Relaxed surfaces of NbRu15Ti16 (Fm-3m)

Miller indices refer to the conventional cell with roughly a = 12.3 Å. A slab's termination, or an adsorbate's site, needn't be the most stable one. Unless it was free, the lattice is the bulk crystal's, which may come from another functional.

A (110) slab (3 Nb, 45 Ru and 48 Ti atoms), relaxed in r2SCAN with the first 32 atoms held:
96
Lattice="8.6999 0 0 0 12.3035 0 0 0 25.6786" pbc="T T F"
Ru 2.151 6.152 11.74
Ru 6.549 6.152 11.74
Ru 2.199 0 11.788
Ru 6.501 0 11.788
Ti 0 1.546 11.775
Ti 4.35 1.533 11.771
Ru 2.175 3.076 11.764
Ru 6.525 3.076 11.764
Ti 0 4.619 11.757
Ti 4.35 4.606 11.752
Ti 0 7.685 11.757
Ti 4.35 7.698 11.752
Ru 2.175 9.228 11.764
Ru 6.525 9.228 11.764
Ti 0 10.757 11.775
Ti 4.35 10.771 11.771
Ru 0 0 13.939
Ru 4.35 0 13.939
Ti 2.182 1.533 13.939
Ti 6.518 1.533 13.939
Ru 4.35 3.042 13.939
Ru 0 3.076 13.939
Ti 2.163 4.606 13.939
Ti 6.536 4.606 13.939
Ru 0 6.152 13.939
Nb 4.35 6.152 13.939
Ti 2.163 7.698 13.939
Ti 6.536 7.698 13.939
Ru 0 9.228 13.939
Ru 4.35 9.261 13.939
Ti 2.182 10.771 13.939
Ti 6.518 10.771 13.939
Ti 0 1.569 7.423
Ti 0 4.618 7.44
Ti 4.35 4.616 7.437
Ti 0 7.686 7.44
Ti 4.35 7.688 7.437
Ti 0 10.735 7.423
Ru 2.223 0 7.535
Ru 6.476 0 7.535
Ti 4.35 1.548 7.455
Ti 4.35 10.756 7.455
Ru 2.181 3.085 7.553
Ru 6.519 3.085 7.553
Ru 2.189 6.152 7.555
Ru 6.511 6.152 7.555
Ru 2.181 9.218 7.553
Ru 6.519 9.218 7.553
Nb 0 0 9.583
Ru 4.35 0 9.609
Ti 2.195 1.56 9.568
Ti 6.504 1.56 9.568
Ru 0 3.116 9.594
Ru 4.35 3.075 9.597
Ti 2.168 4.622 9.566
Ti 6.532 4.622 9.566
Ru 0 6.152 9.575
Ru 4.35 6.152 9.59
Ti 2.168 7.681 9.566
Ti 6.532 7.681 9.566
Ru 0 9.188 9.594
Ru 4.35 9.228 9.597
Ti 2.195 10.744 9.568
Ti 6.504 10.744 9.568
Ru 2.137 0 16.128
Ru 6.563 0 16.128
Ti 0 1.547 16.125
Ti 4.35 1.535 16.115
Ru 2.169 3.073 16.104
Ru 6.531 3.073 16.104
Ti 0 4.621 16.135
Ru 2.149 6.152 16.132
Ru 6.551 6.152 16.132
Ti 0 7.682 16.135
Ru 2.169 9.23 16.104
Ru 6.531 9.23 16.104
Ti 0 10.756 16.125
Ti 4.35 10.768 16.115
Ti 4.35 4.609 16.15
Ti 4.35 7.694 16.15
Ru 4.35 0 18.12
Ru 0 3.027 18.144
Ru 4.35 3.085 18.127
Ru 4.35 9.218 18.127
Ru 0 9.276 18.144
Ru 0 6.152 18.185
Ru 4.35 6.152 18.154
Ti 2.213 1.568 18.255
Ti 6.487 1.568 18.255
Ti 2.153 4.619 18.273
Ti 6.547 4.619 18.273
Ti 2.153 7.684 18.273
Ti 6.547 7.684 18.273
Ti 2.213 10.735 18.255
Ti 6.487 10.735 18.255
Nb 0 0 18.577

A (111) slab (2 Nb, 30 Ru and 32 Ti atoms), relaxed in r2SCAN with the first 24 atoms held:
64
Lattice="8.6999 0 0 -4.3499 7.5343 0 0 0 28.1154" pbc="T T F"
Nb 0 0 11.827
Ru 4.35 0 11.827
Ru -2.175 3.767 11.827
Ru 2.175 3.767 11.827
Ti 0 2.525 12.719
Ti 4.35 2.511 12.723
Ti -2.163 6.272 12.719
Ti 2.163 6.272 12.719
Ru 2.199 1.269 13.622
Ru 6.501 1.269 13.622
Ru 0 5.023 13.603
Ru 4.35 4.995 13.622
Ti 0 0 14.505
Ti 4.35 0.008 14.493
Ti 2.182 3.763 14.493
Ti 6.518 3.763 14.493
Ru 0 2.511 15.378
Ru 4.35 2.511 15.378
Ru -2.175 6.279 15.378
Ru 2.175 6.279 15.378
Ti 2.182 1.26 16.263
Ti 6.518 1.26 16.263
Ti 0 5.023 16.252
Ti 4.35 5.015 16.263
Ti 0 2.51 7.555
Ti 4.35 2.511 7.552
Ti -2.176 6.279 7.555
Ti 2.176 6.279 7.555
Ru 0 5.023 8.343
Ru 2.186 1.262 8.375
Ru 6.514 1.262 8.375
Ru 4.35 5.01 8.375
Ti 0 0 9.105
Ti -2.173 3.768 9.112
Ti 2.173 3.768 9.112
Ti 0 7.532 9.112
Ru 0 2.541 10.017
Ru 4.35 2.511 10.032
Ru -2.149 6.264 10.017
Ru 2.149 6.264 10.017
Ti 2.189 1.264 10.935
Ti 6.51 1.264 10.935
Ti 0 5.023 10.928
Ti 4.35 5.006 10.935
Ru 0 0 17.196
Ru -2.169 3.771 17.16
Ru 2.169 3.771 17.16
Ru 0 7.527 17.16
Ti 4.35 2.511 17.973
Ti 0 2.493 18.052
Ti -2.191 6.288 18.052
Ti 2.191 6.288 18.052
Ru 2.148 1.24 18.918
Ru 6.551 1.24 18.918
Ru 4.35 5.054 18.918
Nb 0 5.023 19.389
Ti 0 0 19.768
Ti 4.35 0.203 19.775
Ti 2.35 3.666 19.775
Ti 6.349 3.666 19.775
Ru 0 2.758 20.424
Ru -1.961 6.155 20.424
Ru 1.961 6.155 20.424
Ru 4.35 2.511 20.505

A (331) slab (4 Nb, 60 Ru and 64 Ti atoms), relaxed in r2SCAN with the first 44 atoms held:
128
Lattice="8.6999 0 0 4.3499 18.9609 0 0 0 26.1013" pbc="T T F"
Ti 2.163 5.481 11.281
Ti 6.536 5.481 11.281
Ti 4.35 14.963 11.273
Ti 8.7 14.974 11.266
Ru 4.35 3.959 11.639
Ru 8.7 3.992 11.632
Ru 6.501 13.467 11.608
Ru 10.899 13.467 11.608
Ti 2.182 2.49 11.986
Ti 6.518 2.49 11.986
Ti 4.35 11.979 11.976
Ti 8.7 11.965 11.975
Ru 4.35 0.998 12.337
Ru 8.7 0.998 12.337
Ru 6.525 10.478 12.337
Ru 10.875 10.478 12.337
Ti 4.35 8.992 12.7
Ti 8.7 8.978 12.698
Ti 6.532 18.467 12.689
Ti 10.868 18.467 12.689
Ru 4.35 16.965 13.043
Ru 8.7 16.998 13.035
Ru 2.151 7.49 13.066
Ru 6.549 7.49 13.066
Ti 4.35 5.982 13.409
Ti 8.7 5.994 13.402
Ti 6.513 15.476 13.394
Ti 10.886 15.476 13.394
Ru 2.175 4.491 13.749
Ru 6.525 4.491 13.749
Ru 4.35 13.971 13.749
Nb 8.7 13.971 13.749
Ti 4.35 2.987 14.096
Ti 8.7 2.999 14.088
Ti 6.513 12.466 14.103
Ti 10.886 12.466 14.103
Ru 2.199 1.491 14.431
Ru 6.501 1.491 14.431
Ru 8.7 10.945 14.462
Ru 4.35 10.977 14.454
Ti 4.35 0.003 14.799
Ti 6.532 9.475 14.808
Ti 10.868 9.475 14.808
Ti 4.35 18.95 14.798
Ru 8.7 2.345 7.533
Ru 4.35 2.985 7.682
Nb 4.35 18.876 7.811
Ti 2.355 1.477 7.861
Ti 6.345 1.477 7.861
Ti 4.35 10.977 7.94
Ti 8.7 10.974 7.941
Ru 6.538 9.537 8.283
Ru 10.862 9.537 8.283
Ru 8.7 18.921 8.28
Ti 4.35 7.973 8.451
Ti 8.7 7.954 8.505
Ti 6.632 17.371 8.518
Ti 10.768 17.371 8.518
Ru 2.128 6.465 8.923
Ru 6.572 6.465 8.923
Ru 4.35 16.066 8.927
Ru 8.7 15.938 8.97
Ti 8.7 4.92 9.145
Ti 6.509 14.408 9.133
Ti 10.891 14.408 9.133
Ti 4.35 4.978 9.167
Ru 2.159 3.469 9.542
Ru 6.54 3.469 9.542
Ru 4.35 12.943 9.545
Ru 8.7 12.915 9.562
Ti 6.522 11.498 9.845
Ti 10.877 11.498 9.845
Ti 4.35 2.004 9.923
Ti 8.7 1.955 9.865
Ru 2.164 0.46 10.226
Ru 6.536 0.46 10.226
Ru 4.35 10.014 10.222
Ru 8.7 9.971 10.237
Ti 4.35 17.934 10.55
Ti 2.157 8.495 10.554
Ti 6.543 8.495 10.554
Ti 8.7 17.94 10.61
Nb 4.35 6.992 10.926
Ru 8.7 6.975 10.942
Ru 6.525 16.447 10.94
Ru 10.875 16.447 10.94
Ru 4.35 7.994 15.153
Ru 8.7 7.995 15.17
Ru 6.514 17.46 15.156
Ru 10.885 17.46 15.156
Ti 2.168 6.536 15.52
Ti 6.532 6.536 15.52
Ti 4.35 15.968 15.538
Ti 8.7 15.966 15.532
Ru 8.7 5.011 15.848
Ru 4.35 5.003 15.864
Ru 6.501 14.488 15.876
Ru 10.898 14.488 15.876
Ti 2.187 3.55 16.207
Ti 6.513 3.55 16.207
Ti 4.35 12.961 16.247
Ti 8.7 12.956 16.253
Ru 6.512 11.54 16.517
Ru 10.888 11.54 16.517
Ru 4.35 2.059 16.568
Ti 2.375 0.458 16.923
Ti 6.324 0.458 16.923
Ti 4.35 10.037 16.939
Ti 8.7 10.059 16.935
Nb 8.7 1.883 17.036
Ru 2.187 8.525 17.123
Ru 6.513 8.525 17.123
Ru 8.7 17.921 17.149
Ru 4.35 18.125 17.126
Ti 4.35 7.056 17.634
Ti 8.7 7.144 17.637
Ti 6.493 16.466 17.618
Ti 10.906 16.466 17.618
Ru 2.175 5.555 17.801
Ru 6.525 5.555 17.801
Ru 8.7 14.944 17.805
Ru 4.35 14.953 17.829
Ti 4.35 4.087 18.208
Ti 6.536 13.492 18.155
Ti 10.864 13.492 18.155
Ru 1.932 2.541 18.384
Ru 6.767 2.541 18.384
Ti 8.7 4.374 18.359

A (311) slab (3 Nb, 45 Ru and 48 Ti atoms), relaxed in r2SCAN with the first 40 atoms held:
96
Lattice="8.6999 0 0 -4.3499 14.4271 0 0 0 25.4529" pbc="T T F"
Ti 2.182 3.281 10.631
Ti 6.518 3.281 10.631
Ti 0 10.506 10.633
Ti 4.35 10.497 10.644
Ru 2.175 0.656 11.1
Ru 6.525 0.656 11.1
Nb 0 7.869 11.1
Ru 4.35 7.869 11.1
Ti 0 5.232 11.566
Ti 4.35 5.242 11.556
Ti -2.182 12.458 11.568
Ti 2.182 12.458 11.568
Ru 0 2.623 12.027
Ru 4.35 2.637 11.997
Ru -2.199 9.858 12.037
Ru 2.199 9.858 12.037
Ti 2.187 7.21 12.498
Ti 6.513 7.21 12.498
Ti 0 14.42 12.478
Ti 4.35 14.418 12.492
Ru 2.175 4.59 12.954
Ru 6.525 4.59 12.954
Ru 0 11.804 12.954
Ru 4.35 11.804 12.954
Ti 2.163 1.971 13.411
Ti 6.536 1.971 13.411
Ti 0 9.188 13.431
Ti 4.35 9.19 13.417
Ru 0 6.543 13.912
Ru 4.35 6.558 13.882
Ru -2.199 13.75 13.872
Ru 2.199 13.75 13.872
Ti 4.35 3.949 14.343
Ti -2.182 11.15 14.341
Ti 2.182 11.15 14.341
Ti 0 3.939 14.353
Ru 0 1.312 14.809
Nb 4.35 1.312 14.809
Ru -2.175 8.525 14.809
Ru 2.175 8.525 14.809
Nb 0 2.534 7.153
Ru 2.235 7.141 7.621
Ru 6.465 7.141 7.621
Ru 0 14.386 7.659
Ti 2.258 4.668 7.925
Ti 6.442 4.668 7.925
Ti 4.35 11.675 7.968
Ti 0 11.899 7.968
Ru 2.046 2.078 8.401
Ru 6.654 2.078 8.401
Ru 0 9.279 8.464
Ru 4.35 9.387 8.466
Ti 0 6.603 8.684
Ti 4.35 6.606 8.774
Ti -2.151 13.847 8.772
Ti 2.151 13.847 8.772
Ru 0 3.985 9.19
Ru 4.35 3.993 9.222
Ru -2.169 11.258 9.23
Ru 2.169 11.258 9.23
Ti 4.35 1.364 9.646
Ti -2.179 8.568 9.635
Ti 2.179 8.568 9.635
Ti 0 1.272 9.727
Ru 4.35 13.121 10.137
Ru 2.187 5.874 10.189
Ru 6.513 5.874 10.189
Ru 0 13.126 10.185
Ti 2.175 5.925 15.264
Ti 6.525 5.925 15.264
Ti 0 13.107 15.269
Ti 4.35 13.13 15.257
Ru 2.148 3.275 15.791
Ru 6.552 3.275 15.791
Ru 0 10.464 15.779
Ru 4.35 10.463 15.768
Ti 2.16 0.564 16.3
Ti 6.54 0.564 16.3
Ti 0 7.779 16.304
Ti 4.35 7.775 16.286
Ru 0 5.128 16.708
Ru 4.35 5.106 16.686
Ru -2.182 12.297 16.689
Ru 2.182 12.297 16.689
Ti 0 2.534 17.049
Ti -2.176 9.719 17.041
Ti 2.176 9.719 17.041
Ti 4.35 2.532 17.092
Ru 2.182 7.186 17.365
Ru 6.518 7.186 17.365
Ru 0 14.331 17.39
Ru 4.35 14.35 17.356
Ti 2.173 4.608 17.881
Ti 6.527 4.608 17.881
Ti 0 11.793 17.881
Ti 4.35 11.808 17.886

A (210) slab (4 Nb, 60 Ru and 64 Ti atoms), relaxed in r2SCAN with the first 48 atoms held:
128
Lattice="12.3035 0 0 -6.1517 13.7557 0 0 0 25.1379" pbc="T T F"
Ti 4.606 4.811 10.848
Ti 7.698 4.811 10.848
Ti -1.533 4.817 10.866
Ti 1.533 4.817 10.866
Ti -4.606 11.681 10.863
Ti -1.533 11.699 10.857
Ti 1.533 11.699 10.857
Ti 4.606 11.681 10.863
Ru 6.152 2.721 11.532
Ru 3.076 2.751 11.547
Ru 9.228 2.751 11.547
Ru -3.076 9.629 11.547
Ru 0 9.629 11.547
Ru 3.076 9.629 11.547
Ru 6.152 9.629 11.547
Ru 0 2.781 11.562
Ti 1.546 0.691 12.246
Ti 4.619 0.686 12.228
Ti 7.685 0.686 12.228
Ti 10.757 0.691 12.246
Ti -1.533 7.559 12.237
Ti 1.533 7.559 12.237
Ti 4.606 7.577 12.231
Ti 7.698 7.577 12.231
Ru 0 5.502 12.922
Ru 3.042 5.502 12.922
Nb 6.152 5.502 12.922
Ru 9.261 5.502 12.922
Ru -3.076 12.38 12.922
Ru 0 12.395 12.892
Ru 3.076 12.38 12.922
Ru 6.152 12.365 12.953
Ti -1.533 3.446 13.608
Ti 1.533 3.446 13.608
Ti 4.606 3.428 13.614
Ti 7.698 3.428 13.614
Ti -1.546 10.313 13.599
Ti 1.546 10.313 13.599
Ti 4.619 10.319 13.617
Ti 7.685 10.319 13.617
Ru 0 1.376 14.298
Ru 3.076 1.376 14.298
Ru 6.152 1.376 14.298
Ru 9.228 1.376 14.298
Ru 0 8.223 14.283
Ru -3.076 8.253 14.298
Ru 3.076 8.253 14.298
Ru 6.152 8.284 14.313
Nb 0 8.686 7.401
Ru 0 1.326 7.644
Ru 6.152 8.131 7.635
Ru 3.105 1.243 7.652
Ru 6.152 1.239 7.658
Ru 9.198 1.243 7.652
Ru -2.923 8.158 7.666
Ru 2.923 8.158 7.666
Ti 4.62 6.219 8.138
Ti 7.684 6.219 8.138
Ti -4.572 13.094 8.135
Ti -1.528 13.062 8.134
Ti 1.528 13.062 8.134
Ti 4.572 13.094 8.135
Ti -1.54 6.209 8.157
Ti 1.54 6.209 8.157
Ru 0 10.908 8.806
Ru 0 4.259 8.872
Ru 3.056 4.259 8.885
Ru 6.152 4.259 8.867
Ru 9.247 4.259 8.885
Ru -3.052 11.086 8.868
Ru 3.052 11.086 8.868
Ru 6.152 11.076 8.885
Ti 1.561 2.126 9.413
Ti 4.625 2.087 9.427
Ti 7.679 2.087 9.427
Ti 10.742 2.126 9.413
Ti 4.636 8.988 9.413
Ti 7.667 8.988 9.413
Ti -1.588 8.964 9.534
Ti 1.588 8.964 9.534
Nb 0 0.027 10.189
Ru 3.114 0.001 10.211
Ru 9.189 0.001 10.211
Ru -3.075 6.892 10.213
Ru 0 6.927 10.173
Ru 3.075 6.892 10.213
Ru 6.152 6.908 10.189
Ru 0 13.729 10.19
Ti -1.536 6.184 14.928
Ti 1.536 6.184 14.928
Ti 4.611 6.179 14.942
Ti 7.693 6.179 14.942
Ti -4.62 13.055 14.937
Ti -1.548 13.062 14.945
Ti 1.548 13.062 14.945
Ti 4.62 13.055 14.937
Ru 0 4.088 15.695
Ru 3.068 4.069 15.712
Ru 9.235 4.069 15.712
Ru -3.117 10.951 15.716
Ru 3.117 10.951 15.716
Ru 6.152 10.961 15.73
Ru 6.152 4.045 15.751
Nb 0 10.933 15.768
Ti 1.534 1.995 16.376
Ti 4.589 1.986 16.358
Ti 7.714 1.986 16.358
Ti 10.769 1.995 16.376
Ti -1.617 8.858 16.389
Ti 1.617 8.858 16.389
Ti 4.637 8.867 16.382
Ti 7.666 8.867 16.382
Ru 0 6.758 16.947
Ru 3.074 6.763 16.922
Ru 6.152 6.77 16.935
Ru 9.23 6.763 16.922
Ru -3.087 13.676 16.918
Ru 3.087 13.676 16.918
Ru 6.152 13.667 16.912
Ru 0 13.691 16.965
Ti -1.538 4.986 17.594
Ti 1.538 4.986 17.594
Ti 4.617 4.976 17.601
Ti 7.686 4.976 17.601
Ti -4.626 11.845 17.587
Ti 4.626 11.845 17.587
Ti -1.573 11.898 17.658
Ti 1.573 11.898 17.658
